Relaxed structures from a DFT study of OH on S's site in free-standing monolayer 1T-HfS2

They can include metastable forms and reference structures, such as a clean host or a free molecule. Learned potentials proposed many of the starting structures, and made any amorphous part.

A slab (HHf36OS71, charge +2, net moment 1 μB), relaxed in r2SCAN+rVV10:
109
Lattice="21.7999 0 0 -10.8999 18.8793 0 0 0 19" pbc="T T F"
S 1.841 1.037 7.846
S 19.963 1.037 7.842
S 0.003 4.22 7.844
S 3.667 4.215 7.934
S 18.134 4.216 7.927
S 10.901 16.742 7.932
S 5.473 1.063 7.982
S 9.088 1.06 8.033
S 12.71 1.059 8.03
S 16.327 1.063 7.976
S 7.272 4.205 8.037
S 14.528 4.205 8.032
S 5.461 7.343 8.036
S 16.34 7.344 8.033
S -1.84 7.357 7.977
S 1.842 7.356 7.979
S -3.645 10.49 8.032
S 0.001 10.494 8.014
S 3.647 10.489 8.033
S -5.457 13.626 8.035
S -1.82 13.634 8.03
S 1.82 13.634 8.03
S 5.457 13.625 8.033
S 9.089 13.626 8.038
S 12.712 13.627 8.039
S -7.267 16.755 7.983
S -3.63 16.78 8.017
S 0 16.785 8.03
S 3.63 16.779 8.014
S 7.269 16.753 7.979
S 10.899 4.205 8.054
S 9.087 7.346 8.068
S 12.712 7.346 8.067
S 7.275 10.485 8.057
S 10.9 10.486 8.07
S 14.525 10.486 8.056
Hf 1.847 3.166 9.22
Hf 19.952 3.165 9.214
Hf 10.901 18.845 9.214
Hf 18.166 0 9.346
Hf 0.001 6.296 9.347
Hf 3.634 0.001 9.352
Hf 5.46 3.141 9.444
Hf 16.339 3.143 9.437
Hf -3.634 6.306 9.438
Hf 3.636 6.306 9.443
Hf -1.814 9.444 9.445
Hf 1.814 9.444 9.445
Hf -9.074 15.726 9.445
Hf -5.446 15.735 9.45
Hf 5.447 15.734 9.446
Hf 9.074 15.728 9.444
Hf -3.632 18.875 9.449
Hf 3.633 18.876 9.443
Hf 10.9 0 9.469
Hf 9.086 3.147 9.482
Hf 12.714 3.147 9.48
Hf 7.267 6.293 9.492
Hf 10.901 6.295 9.509
Hf 14.534 6.294 9.488
Hf -5.451 9.443 9.481
Hf 5.453 9.443 9.484
Hf 9.085 9.44 9.512
Hf 12.716 9.44 9.51
Hf -7.265 12.584 9.486
Hf -3.632 12.588 9.471
Hf 0 12.589 9.463
Hf 3.633 12.587 9.471
Hf 7.266 12.585 9.485
Hf 10.9 12.587 9.494
Hf -1.815 15.732 9.465
Hf 1.816 15.733 9.463
O -0.001 2.097 10.189
S 3.526 2.109 10.785
S 18.275 2.109 10.778
S -1.772 5.146 10.778
S 1.771 5.147 10.783
S 0 8.341 10.849
S -9.149 17.92 10.783
S 5.494 17.857 10.848
S 9.147 17.92 10.78
S 7.236 2.094 10.895
S 10.902 2.095 10.916
S 14.566 2.094 10.89
S 5.416 5.226 10.89
S 9.074 5.236 10.931
S 12.729 5.236 10.929
S 16.385 5.224 10.885
S -3.613 8.365 10.892
S 3.613 8.366 10.895
S 7.254 8.386 10.933
S 10.901 8.39 10.948
S 14.547 8.385 10.93
S -5.445 11.538 10.918
S -1.813 11.525 10.897
S 1.814 11.525 10.898
S 5.446 11.54 10.918
S 12.72 11.55 10.933
S 9.081 11.551 10.934
S -7.278 14.714 10.898
S -3.641 14.693 10.899
S 0.001 14.684 10.901
S 3.643 14.694 10.897
S 7.278 14.715 10.895
S 10.9 14.724 10.892
S -1.827 17.835 10.898
S 1.83 17.835 10.896
S -5.493 17.856 10.853
H -0.001 2.096 11.158

A slab (HHf36OS71, charge +1), relaxed in r2SCAN+rVV10:
109
Lattice="21.7999 0 0 -10.8999 18.8793 0 0 0 19" pbc="T T F"
S 1.842 1.034 7.848
S 0.001 4.224 7.85
S 19.959 1.035 7.851
S 3.674 4.219 7.945
S 18.127 4.219 7.945
S 10.901 16.735 7.948
S 5.476 1.065 7.998
S 16.324 1.065 7.999
S -1.844 7.357 7.999
S 1.844 7.357 7.999
S 0 10.493 8.039
S -7.267 16.751 8
S -3.629 16.779 8.038
S 3.63 16.779 8.038
S 7.269 16.751 8
S 9.09 1.063 8.06
S 12.711 1.063 8.06
S 7.275 4.208 8.066
S 10.901 4.208 8.091
S 14.526 4.208 8.066
S 5.465 7.343 8.066
S 9.09 7.346 8.107
S 12.712 7.345 8.108
S 16.336 7.343 8.067
S -3.648 10.487 8.061
S 3.649 10.487 8.061
S 7.278 10.482 8.091
S 10.901 10.482 8.108
S 14.523 10.483 8.091
S -5.458 13.622 8.061
S -1.82 13.633 8.055
S 1.821 13.633 8.055
S 5.459 13.623 8.061
S 9.09 13.622 8.067
S 12.711 13.622 8.067
S 0.001 16.786 8.054
Hf 1.85 3.166 9.215
Hf 19.947 3.167 9.218
Hf 10.902 18.844 9.219
Hf 3.638 -0.001 9.361
Hf 18.164 0 9.361
Hf 0.001 6.296 9.361
Hf 10.901 -0.001 9.495
Hf 5.462 3.14 9.465
Hf 9.087 3.147 9.513
Hf 12.712 3.147 9.514
Hf 16.336 3.143 9.464
Hf -3.635 6.307 9.466
Hf 3.637 6.306 9.466
Hf 7.268 6.293 9.526
Hf 10.9 6.295 9.549
Hf 14.532 6.295 9.527
Hf -5.452 9.443 9.514
Hf -1.813 9.444 9.469
Hf 1.814 9.444 9.468
Hf 5.453 9.443 9.515
Hf 9.085 9.439 9.55
Hf 12.715 9.44 9.55
Hf -7.265 12.584 9.515
Hf -3.631 12.587 9.496
Hf 0.001 12.588 9.487
Hf 3.633 12.587 9.497
Hf 7.266 12.584 9.514
Hf 10.9 12.586 9.527
Hf -9.073 15.725 9.465
Hf -5.444 15.733 9.469
Hf -1.814 15.731 9.486
Hf 1.816 15.732 9.486
Hf 5.445 15.733 9.468
Hf 9.074 15.727 9.467
Hf -3.63 18.874 9.468
Hf 3.632 18.874 9.468
O 0.003 2.096 10.182
S 3.517 2.109 10.792
S 18.284 2.109 10.792
S -1.767 5.138 10.792
S 1.768 5.137 10.792
S -9.151 17.928 10.793
S 9.151 17.926 10.793
S 7.23 2.091 10.919
S 10.901 2.091 10.946
S 14.57 2.091 10.919
S 5.411 5.222 10.914
S 16.39 5.221 10.915
S 0.001 8.336 10.869
S -3.609 8.363 10.92
S 3.61 8.362 10.919
S -5.443 11.541 10.947
S -1.812 11.524 10.921
S 1.813 11.524 10.921
S 5.444 11.541 10.947
S -7.278 14.719 10.92
S -3.642 14.695 10.921
S 0 14.684 10.924
S 3.643 14.695 10.921
S 7.279 14.719 10.92
S 10.901 14.73 10.916
S -1.83 17.834 10.92
S 1.831 17.834 10.92
S -5.497 17.858 10.868
S 5.498 17.859 10.868
S 9.071 5.232 10.966
S 12.73 5.232 10.966
S 7.251 8.386 10.966
S 10.9 8.391 10.987
S 14.55 8.386 10.967
S 9.08 11.554 10.967
S 12.721 11.554 10.967
H 0.007 2.094 11.152

A slab (HHf36OS71, charge +1), relaxed in r2SCAN+rVV10:
109
Lattice="21.7999 0 0 -10.8999 18.8793 0 0 0 19" pbc="T T F"
S 1.896 1.039 7.425
S 19.905 1.013 7.412
S -0.072 4.306 7.378
S 5.451 1.058 7.534
S 3.612 4.151 7.522
S 7.342 4.24 7.537
S 18.159 4.196 7.536
S -7.258 16.684 7.518
S 10.899 16.802 7.531
S 9.097 1.059 7.597
S 12.712 1.056 7.615
S 16.316 1.055 7.565
S 10.914 4.206 7.625
S 14.527 4.207 7.608
S 5.459 7.342 7.584
S 12.718 7.348 7.641
S 16.339 7.346 7.62
S -1.849 7.37 7.573
S 1.814 7.359 7.555
S 9.099 7.353 7.625
S -3.647 10.488 7.629
S -0.011 10.492 7.615
S 3.633 10.492 7.605
S 7.27 10.489 7.621
S 10.905 10.487 7.632
S 14.53 10.485 7.644
S -5.452 13.613 7.625
S -1.824 13.626 7.627
S 1.813 13.632 7.621
S 5.446 13.629 7.613
S 9.086 13.632 7.602
S 12.712 13.62 7.609
S -3.634 16.763 7.597
S -0.001 16.778 7.613
S 3.624 16.777 7.609
S 7.25 16.757 7.558
Hf 1.588 3.174 8.775
Hf 5.557 3.216 8.848
Hf -7.266 18.743 8.828
Hf -0.013 0.115 8.879
Hf -1.783 3.089 8.896
Hf 7.258 18.875 8.939
Hf 16.362 3.146 9.001
Hf -0.032 6.333 8.964
Hf 3.619 6.274 8.956
Hf 7.282 6.332 9.047
Hf 18.164 6.273 9.016
Hf 1.818 9.443 9.029
Hf 5.44 9.443 9.038
Hf 7.264 12.597 9.049
Hf -1.81 15.73 9.045
Hf 5.448 15.733 9.041
Hf 12.672 15.723 9.002
Hf 9.086 15.762 8.985
Hf -3.628 18.875 8.995
Hf 0.005 18.872 9.042
Hf 3.633 18.877 9.039
Hf 9.127 3.145 9.056
Hf 12.736 3.146 9.059
Hf 10.911 6.3 9.078
Hf 14.538 6.292 9.068
Hf -1.83 9.447 9.054
Hf 12.718 9.441 9.085
Hf 16.347 9.432 9.08
Hf 9.087 9.454 9.065
Hf -3.633 12.574 9.07
Hf 0.001 12.585 9.057
Hf 3.633 12.588 9.056
Hf 10.89 12.588 9.054
Hf 14.526 12.581 9.077
Hf -5.433 15.694 9.053
Hf 1.819 15.73 9.055
O -0.024 2.118 9.549
S 3.549 2.103 10.278
S 1.763 5.132 10.342
S -9.112 17.923 10.344
S 7.209 2.118 10.41
S 18.249 2.096 10.386
S -1.779 5.155 10.382
S 5.423 5.2 10.398
S 3.62 8.335 10.443
S 5.483 17.85 10.444
S -5.501 17.863 10.403
S 9.141 17.92 10.371
S 10.898 2.094 10.492
S 14.565 2.1 10.472
S 9.068 5.241 10.486
S 12.724 5.237 10.505
S 16.376 5.22 10.469
S -3.623 8.356 10.483
S 0.003 8.353 10.455
S 7.251 8.387 10.489
S 10.892 8.394 10.512
S 14.536 8.382 10.514
S -5.454 11.537 10.511
S -1.815 11.528 10.501
S 1.817 11.519 10.485
S 5.449 11.529 10.484
S 9.078 11.551 10.496
S 12.704 11.551 10.508
S -7.295 14.717 10.468
S -3.638 14.692 10.496
S -0.005 14.686 10.491
S 3.639 14.686 10.488
S 7.291 14.715 10.461
S 10.89 14.727 10.458
S -1.842 17.845 10.466
S 1.817 17.836 10.484
H 3.571 2.064 11.622

A slab (HHf36OS71, net moment 1 μB), relaxed in r2SCAN+rVV10:
109
Lattice="21.7999 0 0 -10.8999 18.8793 0 0 0 19" pbc="T T F"
S 1.845 1.033 7.849
S 19.96 1.033 7.846
S 0.003 4.225 7.847
S 3.669 4.216 7.928
S 18.133 4.215 7.922
S 10.901 16.74 7.928
S 5.473 1.064 7.986
S 9.088 1.061 8.038
S 12.712 1.06 8.035
S 16.329 1.062 7.982
S 7.272 4.207 8.047
S 14.528 4.206 8.04
S 5.463 7.342 8.049
S 16.338 7.342 8.04
S -1.839 7.355 7.983
S 1.843 7.354 7.986
S -3.645 10.487 8.037
S 0.003 10.49 8.014
S 3.649 10.486 8.043
S -5.458 13.624 8.04
S -1.819 13.632 8.032
S 1.823 13.631 8.034
S 5.46 13.623 8.042
S 12.709 13.625 8.048
S -7.267 16.754 7.989
S -3.631 16.78 8.015
S 0.001 16.785 8.032
S 3.634 16.779 8.013
S 7.27 16.753 7.987
S 10.899 4.206 8.056
S 9.086 7.345 8.082
S 12.712 7.345 8.078
S 7.276 10.483 8.064
S 10.899 10.485 8.083
S 14.523 10.485 8.058
S 9.09 13.624 8.05
Hf 1.851 3.166 9.219
Hf 19.949 3.166 9.215
Hf 10.901 18.841 9.218
Hf 3.635 -0.001 9.36
Hf 18.166 -0.001 9.356
Hf 16.339 3.142 9.444
Hf -3.634 6.305 9.445
Hf 0.002 6.294 9.356
Hf -1.814 9.441 9.448
Hf 3.633 18.876 9.447
Hf 10.901 -0.001 9.471
Hf 5.461 3.142 9.451
Hf 9.087 3.147 9.491
Hf 12.714 3.148 9.486
Hf 3.636 6.304 9.453
Hf 7.267 6.293 9.505
Hf 10.9 6.295 9.521
Hf 14.534 6.293 9.497
Hf -5.452 9.441 9.487
Hf 1.815 9.441 9.454
Hf 5.453 9.441 9.496
Hf 9.085 9.439 9.526
Hf 12.715 9.439 9.521
Hf -7.265 12.583 9.494
Hf -3.632 12.586 9.474
Hf 0.001 12.586 9.465
Hf 3.634 12.586 9.477
Hf 7.267 12.583 9.497
Hf 10.9 12.586 9.507
Hf -9.075 15.725 9.452
Hf -5.447 15.733 9.453
Hf -1.815 15.732 9.465
Hf 1.817 15.732 9.465
Hf 5.448 15.733 9.454
Hf 9.075 15.726 9.453
Hf -3.632 18.876 9.452
O 0.003 2.1 10.186
S 3.521 2.108 10.789
S 18.278 2.109 10.784
S -1.771 5.142 10.785
S 1.769 5.142 10.788
S -9.149 17.923 10.79
S 9.149 17.924 10.788
S 7.233 2.092 10.91
S 10.902 2.09 10.921
S 14.569 2.093 10.905
S 5.415 5.223 10.901
S 9.073 5.232 10.943
S 12.73 5.232 10.939
S 16.385 5.223 10.892
S -0.001 8.338 10.856
S -3.612 8.362 10.905
S 3.611 8.362 10.913
S 7.252 8.385 10.947
S 14.55 8.384 10.939
S -5.442 11.539 10.923
S -1.813 11.524 10.9
S 1.813 11.525 10.903
S 5.443 11.541 10.929
S 9.081 11.552 10.948
S 12.721 11.551 10.944
S -7.279 14.716 10.912
S -3.64 14.692 10.901
S 0.001 14.684 10.907
S 3.642 14.694 10.902
S 7.28 14.718 10.913
S 10.901 14.725 10.902
S -1.827 17.833 10.901
S 1.83 17.834 10.898
S -5.493 17.856 10.858
S 5.495 17.858 10.856
S 10.902 8.389 10.968
H 0.001 2.097 11.154

A slab (HHf36OS71, net moment 1 μB), relaxed in r2SCAN+rVV10:
109
Lattice="21.7999 0 0 -10.8999 18.8793 0 0 0 19" pbc="T T F"
S 1.89 1.04 7.43
S 19.906 1.018 7.411
S -0.065 4.305 7.373
S 5.458 1.056 7.54
S 3.61 4.16 7.53
S 7.333 4.239 7.525
S 18.161 4.197 7.535
S -7.259 16.694 7.505
S 10.899 16.803 7.53
S 9.096 1.06 7.595
S 12.711 1.057 7.611
S 16.316 1.056 7.563
S 10.912 4.209 7.621
S 14.527 4.208 7.598
S 5.456 7.345 7.587
S 12.716 7.35 7.635
S 16.34 7.348 7.614
S -1.85 7.373 7.571
S 1.816 7.363 7.555
S 9.097 7.354 7.622
S -3.646 10.491 7.62
S -0.009 10.495 7.616
S 3.633 10.493 7.605
S 7.268 10.491 7.623
S 10.902 10.489 7.624
S 14.53 10.487 7.639
S -5.454 13.615 7.622
S -1.823 13.629 7.626
S 1.813 13.634 7.625
S 5.445 13.631 7.615
S 9.084 13.634 7.602
S 12.713 13.623 7.606
S -3.633 16.766 7.596
S -0.002 16.78 7.609
S 3.624 16.778 7.61
S 7.251 16.759 7.555
Hf 1.592 3.175 8.791
Hf -7.266 18.748 8.841
Hf 18.16 -0.001 8.942
Hf -0.01 0.12 8.876
Hf -1.779 3.094 8.897
Hf 5.554 3.216 8.865
Hf 7.268 0 8.997
Hf 14.532 0.001 9.039
Hf 16.361 3.149 8.998
Hf -0.028 6.332 8.962
Hf 3.619 6.272 8.964
Hf 7.279 6.325 9.045
Hf 18.166 6.274 9.012
Hf 1.817 9.44 9.034
Hf 5.441 9.44 9.043
Hf -5.436 15.702 9.048
Hf -1.815 15.733 9.048
Hf 5.448 15.735 9.042
Hf 12.678 15.73 9.001
Hf 9.091 15.765 8.988
Hf 0 18.877 9.044
Hf 9.117 3.148 9.051
Hf 12.729 3.147 9.054
Hf 10.908 6.3 9.072
Hf 14.537 6.294 9.062
Hf -1.828 9.447 9.051
Hf 12.717 9.443 9.079
Hf 16.346 9.435 9.074
Hf 9.085 9.452 9.064
Hf -3.634 12.579 9.067
Hf -0.001 12.586 9.06
Hf 3.632 12.587 9.059
Hf 7.265 12.598 9.053
Hf 10.892 12.591 9.051
Hf 14.527 12.586 9.071
Hf 1.815 15.734 9.057
O -0.024 2.118 9.558
S 3.55 2.105 10.282
S -9.117 17.922 10.35
S 7.215 2.118 10.418
S 18.251 2.099 10.39
S 1.761 5.14 10.351
S -1.781 5.159 10.384
S 5.425 5.206 10.409
S -5.499 17.86 10.409
S 5.482 17.852 10.446
S 9.143 17.922 10.373
S 10.896 2.098 10.498
S 14.564 2.101 10.469
S 9.07 5.242 10.486
S 12.723 5.239 10.501
S 16.375 5.221 10.465
S 3.621 8.338 10.451
S -3.624 8.358 10.48
S 0.001 8.355 10.464
S 7.254 8.385 10.498
S 10.892 8.395 10.51
S 14.536 8.384 10.515
S -5.454 11.539 10.507
S -1.816 11.53 10.499
S 1.816 11.522 10.49
S 5.45 11.531 10.488
S 9.079 11.553 10.496
S 12.704 11.553 10.505
S -7.295 14.716 10.467
S -3.642 14.694 10.502
S -0.005 14.688 10.493
S 3.64 14.689 10.494
S 7.291 14.716 10.463
S 10.893 14.728 10.464
S -1.842 17.847 10.47
S 1.818 17.839 10.485
H 3.575 2.066 11.627

A slab (HHf36OS71, net moment 1 μB), relaxed in r2SCAN+rVV10:
109
Lattice="21.7999 0 0 -10.8999 18.8793 0 0 0 19" pbc="T T F"
S 19.924 0.93 7.373
S 1.884 0.99 7.411
S -0.028 4.256 7.43
S 3.618 4.177 7.529
S 18.211 4.185 7.529
S -1.824 7.337 7.539
S 1.89 7.384 7.504
S 16.281 7.37 7.523
S 10.903 16.769 7.534
S 5.479 1.039 7.554
S 9.092 1.039 7.613
S 12.715 1.039 7.603
S 16.335 1.03 7.554
S 7.269 4.189 7.6
S 10.899 4.188 7.621
S 14.529 4.19 7.585
S 5.464 7.337 7.604
S 9.084 7.336 7.621
S 12.701 7.34 7.619
S -3.647 10.486 7.593
S 0.016 10.489 7.594
S 3.654 10.487 7.62
S 7.271 10.479 7.636
S 10.895 10.477 7.631
S 14.518 10.485 7.618
S -5.452 13.619 7.609
S -1.813 13.627 7.607
S 1.827 13.625 7.623
S 5.456 13.616 7.618
S 9.085 13.617 7.612
S 12.711 13.617 7.596
S -7.254 16.742 7.562
S 7.259 16.731 7.571
S -3.624 16.768 7.608
S 0.005 16.772 7.622
S 3.635 16.764 7.614
Hf 20.074 2.931 8.791
Hf 0.116 6.353 8.841
Hf 0.029 0.052 8.896
Hf 1.72 3.071 8.876
Hf 18.056 6.341 8.863
Hf -7.26 18.867 8.941
Hf 5.421 3.129 8.986
Hf 12.723 3.131 9.041
Hf 16.377 3.137 8.962
Hf 3.658 6.254 9
Hf 7.268 6.276 9.049
Hf 14.501 6.28 9.043
Hf -1.816 9.433 8.996
Hf 1.839 9.461 9.046
Hf 16.333 9.462 9.048
Hf -3.629 12.58 9.041
Hf 0 12.58 9.046
Hf -5.447 15.723 9.036
Hf 5.451 15.713 9.049
Hf 9.102 15.734 9.01
Hf 12.712 15.734 8.996
Hf 7.25 18.829 8.962
Hf -3.632 18.869 9.04
Hf 3.636 18.872 9.033
Hf 9.076 3.131 9.051
Hf 10.89 6.281 9.061
Hf 5.456 9.427 9.069
Hf 9.083 9.432 9.076
Hf 12.709 9.436 9.069
Hf 3.642 12.583 9.065
Hf 7.275 12.579 9.072
Hf 10.9 12.582 9.059
Hf 14.528 12.59 9.051
Hf -1.815 15.724 9.054
Hf 1.819 15.725 9.058
Hf 0.002 18.87 9.057
O -0.003 2.059 9.558
S -1.778 5.16 10.281
S 1.757 5.162 10.349
S 3.527 2.096 10.372
S 14.587 2.106 10.449
S 18.286 2.096 10.35
S 16.398 5.235 10.407
S -3.624 8.329 10.415
S 0.001 8.327 10.408
S -5.482 17.84 10.444
S -9.124 17.894 10.39
S 9.141 17.896 10.384
S 7.229 2.095 10.461
S 10.907 2.093 10.486
S 5.419 5.209 10.463
S 9.074 5.226 10.493
S 12.73 5.229 10.496
S 3.622 8.343 10.465
S 7.262 8.366 10.502
S 10.902 8.376 10.506
S 14.543 8.373 10.483
S -5.447 11.527 10.495
S -1.816 11.501 10.468
S 1.814 11.518 10.501
S 5.453 11.526 10.505
S 9.09 11.536 10.512
S 12.72 11.539 10.498
S -7.283 14.701 10.466
S -3.639 14.674 10.482
S 0.001 14.67 10.491
S 3.641 14.681 10.497
S 7.293 14.701 10.479
S 10.909 14.71 10.463
S -1.822 17.826 10.491
S 1.832 17.83 10.488
S 5.483 17.841 10.464
H -1.763 5.2 11.627

A slab (HHf36OS71, net moment 1 μB), relaxed in r2SCAN+rVV10:
109
Lattice="21.7999 0 0 -10.8999 18.8793 0 0 0 19" pbc="T T F"
S 19.926 0.919 7.375
S 1.887 0.979 7.412
S -0.025 4.245 7.43
S 3.621 4.166 7.53
S 18.213 4.175 7.53
S -1.822 7.327 7.539
S 1.894 7.375 7.504
S 16.284 7.36 7.524
S 10.906 16.759 7.536
S 5.482 1.029 7.555
S 9.095 1.03 7.614
S 12.718 1.029 7.606
S 16.338 1.02 7.557
S 7.272 4.179 7.601
S 10.902 4.178 7.623
S 14.532 4.18 7.587
S 5.467 7.327 7.605
S 9.087 7.326 7.623
S 12.704 7.33 7.621
S -3.644 10.476 7.594
S 0.019 10.48 7.594
S 3.657 10.478 7.62
S 7.274 10.469 7.638
S 10.898 10.467 7.633
S 14.521 10.475 7.62
S -5.449 13.609 7.61
S -1.81 13.617 7.608
S 1.83 13.616 7.625
S 5.459 13.606 7.62
S 9.088 13.607 7.614
S 12.714 13.607 7.598
S -7.251 16.732 7.564
S 7.262 16.721 7.573
S -3.621 16.758 7.61
S 0.008 16.762 7.624
S 3.638 16.754 7.616
Hf 20.076 2.921 8.791
Hf 0.119 6.343 8.84
Hf 0.032 0.043 8.898
Hf 1.723 3.061 8.877
Hf 18.059 6.331 8.864
Hf -7.257 18.857 8.943
Hf 5.424 3.119 8.988
Hf 12.726 3.121 9.043
Hf 16.38 3.127 8.964
Hf 3.66 6.245 9
Hf 7.271 6.267 9.05
Hf 14.504 6.271 9.044
Hf -1.813 9.423 8.996
Hf 1.842 9.451 9.046
Hf 16.336 9.452 9.05
Hf -3.627 12.57 9.043
Hf 0.003 12.57 9.047
Hf -5.445 15.714 9.038
Hf 9.105 15.724 9.013
Hf 12.714 15.724 8.998
Hf 7.253 18.819 8.964
Hf -3.629 18.859 9.042
Hf 3.638 18.862 9.036
Hf 9.079 3.122 9.053
Hf 10.893 6.271 9.063
Hf 5.459 9.417 9.07
Hf 9.086 9.422 9.078
Hf 12.712 9.426 9.07
Hf 3.645 12.572 9.066
Hf 7.278 12.569 9.074
Hf 10.903 12.572 9.061
Hf 14.531 12.58 9.053
Hf -1.812 15.714 9.056
Hf 1.822 15.715 9.06
Hf 5.454 15.703 9.052
Hf 0.005 18.86 9.059
O 0 2.049 9.559
S -1.776 5.15 10.281
S 1.76 5.153 10.349
S 3.53 2.086 10.373
S 18.29 2.086 10.352
S 16.401 5.225 10.408
S -3.62 8.319 10.416
S 0.004 8.316 10.407
S -5.479 17.83 10.446
S -9.121 17.885 10.392
S 9.145 17.886 10.386
S 7.232 2.085 10.462
S 10.909 2.084 10.488
S 14.589 2.097 10.451
S 5.421 5.199 10.464
S 9.077 5.216 10.495
S 12.733 5.219 10.497
S 3.624 8.333 10.465
S 7.265 8.356 10.503
S 10.905 8.366 10.508
S 14.546 8.364 10.484
S -5.444 11.516 10.496
S -1.813 11.49 10.469
S 1.817 11.507 10.501
S 5.456 11.515 10.506
S 9.093 11.525 10.514
S 12.723 11.528 10.499
S -7.28 14.691 10.468
S -3.636 14.664 10.484
S 0.004 14.66 10.492
S 3.644 14.67 10.499
S 7.296 14.691 10.481
S 10.912 14.699 10.466
S -1.819 17.816 10.493
S 1.835 17.82 10.49
S 5.486 17.831 10.466
H -1.756 5.191 11.625

A slab (HHf36OS71, charge +1), relaxed in HSE06:
109
Lattice="21.8967 0 0 -10.9484 18.9631 0 0 0 19" pbc="T T F"
S 1.853 1.038 7.857
S 20.048 1.038 7.854
S 0.002 4.243 7.856
S 18.208 4.237 7.945
S 10.949 16.813 7.949
S 5.5 1.069 8.006
S 16.397 1.069 8.002
S 3.689 4.235 7.951
S -1.85 7.388 8.003
S 1.852 7.388 8.004
S 0.001 10.539 8.043
S -7.299 16.827 8.005
S 7.301 16.826 8.002
S -3.645 16.854 8.044
S 3.646 16.853 8.042
S 9.13 1.065 8.063
S 12.767 1.065 8.061
S 7.305 4.224 8.066
S 10.949 4.224 8.087
S 14.592 4.224 8.064
S 5.487 7.374 8.066
S 9.128 7.377 8.101
S 12.769 7.377 8.1
S 16.411 7.375 8.064
S -3.662 10.534 8.062
S 3.664 10.533 8.062
S 7.308 10.529 8.086
S 10.949 10.53 8.1
S 14.59 10.53 8.087
S -5.481 13.685 8.062
S -1.827 13.694 8.059
S 1.828 13.693 8.059
S 5.482 13.684 8.061
S 9.13 13.685 8.064
S 12.768 13.685 8.065
S 0 16.859 8.059
Hf 1.86 3.181 9.221
Hf 20.034 3.181 9.214
Hf 10.949 18.926 9.222
Hf 18.245 -0.002 9.362
Hf 0.001 6.324 9.364
Hf -7.295 18.961 9.367
Hf 10.949 -0.001 9.494
Hf 5.488 3.155 9.466
Hf 9.128 3.161 9.509
Hf 12.769 3.161 9.508
Hf 16.408 3.156 9.462
Hf -3.652 6.336 9.463
Hf 3.654 6.335 9.466
Hf 7.301 6.321 9.52
Hf 10.949 6.323 9.538
Hf 14.597 6.322 9.519
Hf -5.476 9.485 9.508
Hf -1.821 9.486 9.468
Hf 1.822 9.486 9.469
Hf 5.478 9.485 9.509
Hf 9.126 9.481 9.538
Hf 12.772 9.481 9.537
Hf -7.297 12.639 9.509
Hf -3.648 12.642 9.494
Hf 0.001 12.644 9.488
Hf 3.649 12.642 9.494
Hf 7.299 12.639 9.507
Hf 10.949 12.641 9.518
Hf -9.113 15.794 9.463
Hf -5.468 15.803 9.47
Hf -1.822 15.801 9.488
Hf 1.824 15.801 9.487
Hf 5.47 15.802 9.468
Hf 9.114 15.795 9.462
Hf -3.646 18.957 9.471
Hf 3.648 18.958 9.467
O -0.001 2.104 10.181
S 3.535 2.119 10.792
S 18.363 2.119 10.787
S -1.778 5.16 10.787
S 1.778 5.162 10.791
S -9.191 18.003 10.791
S 9.191 18.003 10.789
S 7.266 2.102 10.915
S 10.95 2.102 10.939
S 14.634 2.102 10.912
S 5.438 5.246 10.909
S 16.46 5.245 10.906
S -3.627 8.4 10.913
S 0 8.373 10.866
S 3.629 8.401 10.914
S -5.47 11.59 10.938
S -1.821 11.574 10.917
S 1.823 11.575 10.917
S 5.471 11.591 10.938
S 0.001 14.749 10.922
S -7.312 14.781 10.914
S -3.659 14.758 10.918
S 3.661 14.758 10.916
S 7.313 14.782 10.912
S 10.949 14.792 10.907
S -5.52 17.936 10.868
S -1.837 17.913 10.918
S 1.839 17.913 10.916
S 5.522 17.937 10.864
S 9.114 5.258 10.955
S 12.785 5.258 10.954
S 7.286 8.424 10.954
S 10.949 8.428 10.971
S 14.612 8.423 10.954
S 9.121 11.603 10.953
S 12.776 11.603 10.954
H -0.002 2.108 11.146
